Trigonal Pb3In4O9 from first principles

Pb3In4O9 was derived from Ba3In4O9 (R32; itself a constructed crystal) by replacing Ba by Pb.

How was it computed?
VASP relaxed the cell in r2SCAN, with PBE PAW potentials (O, In_d, Pb_d), a 520 eV cutoff, Gaussian smearing of 0.02 eV. That geometry also served for the hybrid HSE06 (VASP). A copy was also relaxed with PBEsol (VASP).

Computing times, on virtual CPUs of a shared Intel Xeon server
Method | k-points | One run
r2SCAN (VASP) | 5×5×5 | not given
r2SCAN (GPAW) | 5×5×5 | 36 min on 8 CPUs
PBEsol (VASP) | 5×5×5 | not given
LAK (VASP) | 5×5×5 | not given
DD-RSH-CAM (VASP) | 3×3×3 | not given
HSE06 (VASP) | 3×3×3 | not given
One run is the wall time to compute the 16-atom cell from scratch, at fixed geometry with those k-points, plus any analysis of its bands, orbitals and charges, which differs between methods. One run of DD-RSH-CAM (VASP) leaves out the run for its permittivity.

A machine-learned potential finds that this structure, once disturbed, distorts and gains at least 40 meV per atom. Spin-orbit coupling is left out of the properties listed below, though the crystal holds Pb.

Where are the atoms?
The crystal is trigonal (R32). Its primitive cell in POSCAR format:
Pb3In4O9
1.0
2.9175 5.0532 0
-2.9175 5.0532 0
0 -3.3688 8.0555
O In Pb
9 4 3
Direct
0.4224 0.5776 0
0 0.4224 0
0.5776 0 0
0.4595 0.0088 0.3297
0.8614 0.4595 0.3297
0.0088 0.8614 0.3297
0.1386 0.9912 0.6703
0.9912 0.5405 0.6703
0.5405 0.1386 0.6703
0.1572 0.1572 0.4717
0.8428 0.8428 0.5283
0.2815 0.2815 0.8445
0.7185 0.7185 0.1555
0 0 0
0.4165 0.4165 0.2495
0.5835 0.5835 0.7505

What does the calculation predict?
Property | Method and value
Band gap (eV) | r2SCAN gives 2.24, HSE06 gives 2.95, PBEsol gives 1.79
Formation energy (eV/atom) | r2SCAN gives −1.500, PBEsol gives −1.348
Volume per atom (Å³) | r2SCAN gives 14.84, PBEsol gives 14.74
Harmonic-mean electron mass (m_e) | r2SCAN gives 0.592, PBEsol gives 0.633

In r2SCAN the gap is indirect; the valence edge is mainly O p.

What is known of its stability?
At 0 K, the machine-learned potential SevenNet-l3i5 finds it unstable, with imaginary vibration at the zone centre (down to 81i cm⁻¹).